Relaxed point defects in In2ScGaN4 (Pmn21)

Each is one defect in a periodic cell, named by the atoms that it adds and removes. Nearby atoms may have rearranged, and its site needn't be the most stable one. Unless it was free, the lattice is the bulk crystal's, which may come from another functional.

One Ga vacancy (Ga7In16N32Sc8, net moment 1 μB), relaxed in r2SCAN:
63
Lattice="6.9314 5.939 -5.4936 0 -11.8781 0 -13.8629 -11.8781 0" pbc="T T T"
In -5.403 -9.884 -5.455
In 1.7 -3.949 -5.468
In 5.138 -3.932 -5.468
Ga -0.016 -0.992 -5.453
Sc 3.446 -0.912 -5.462
In 5.396 1.935 -5.473
In -5.276 -15.944 -5.402
Sc -3.366 -12.697 -5.409
Ga -6.945 -6.924 -5.446
In -1.721 -3.943 -5.436
N -0.104 -6.891 -3.603
N -6.948 -6.879 -3.493
N -3.492 -6.709 -3.451
N -0.018 -0.959 -3.504
In 1.723 -7.897 -3.375
N 3.472 -6.72 -3.393
N -8.794 -15.903 -3.281
N -5.103 -15.866 -3.257
N -6.891 -12.788 -3.263
N -3.445 -12.705 -3.347
N -1.823 -9.973 -3.334
N 1.773 -9.997 -3.337
N -8.789 -9.936 -3.304
N -5.109 -9.921 -3.299
N -1.725 -4.06 -3.253
N 1.729 -4.057 -3.261
N 3.427 -0.8 -3.336
In -8.656 -13.777 -2.813
Ga -10.445 -16.762 -2.688
Sc -6.975 -16.827 -2.747
In -5.199 -13.776 -2.653
Sc -6.941 -10.888 -2.744
Sc -0.042 -10.91 -2.745
Ga -10.414 -10.824 -2.716
Ga -3.482 -10.817 -2.717
In -8.687 -7.874 -2.724
In -1.807 -7.887 -2.706
In -5.182 -7.842 -2.718
Ga -3.419 -4.906 -2.717
In -1.715 -1.968 -2.69
In 1.717 -1.942 -2.712
Sc 0.023 -5.093 -2.641
N 0.83 -6.844 -1.003
N -3.519 -10.892 -0.773
N -3.36 -4.899 -0.776
N -6.983 -16.97 -0.661
N -10.499 -16.762 -0.728
N -10.435 -10.779 -0.748
N -8.643 -13.749 -0.6
N -6.959 -10.976 -0.632
N -0.058 -11.009 -0.635
N -1.943 -7.905 -0.616
N -12.295 -19.48 -0.488
N -12.224 -13.717 -0.542
N -8.618 -7.793 -0.538
N -5.324 -7.803 -0.543
N -1.642 -1.873 -0.535
N -5.27 -13.781 -0.386
In -5.186 -15.95 -0.071
Ga -7.025 -12.829 -0.081
In -8.701 -15.79 -0.003
Sc -10.414 -12.781 -0.04
Sc -3.41 -12.782 -0.032
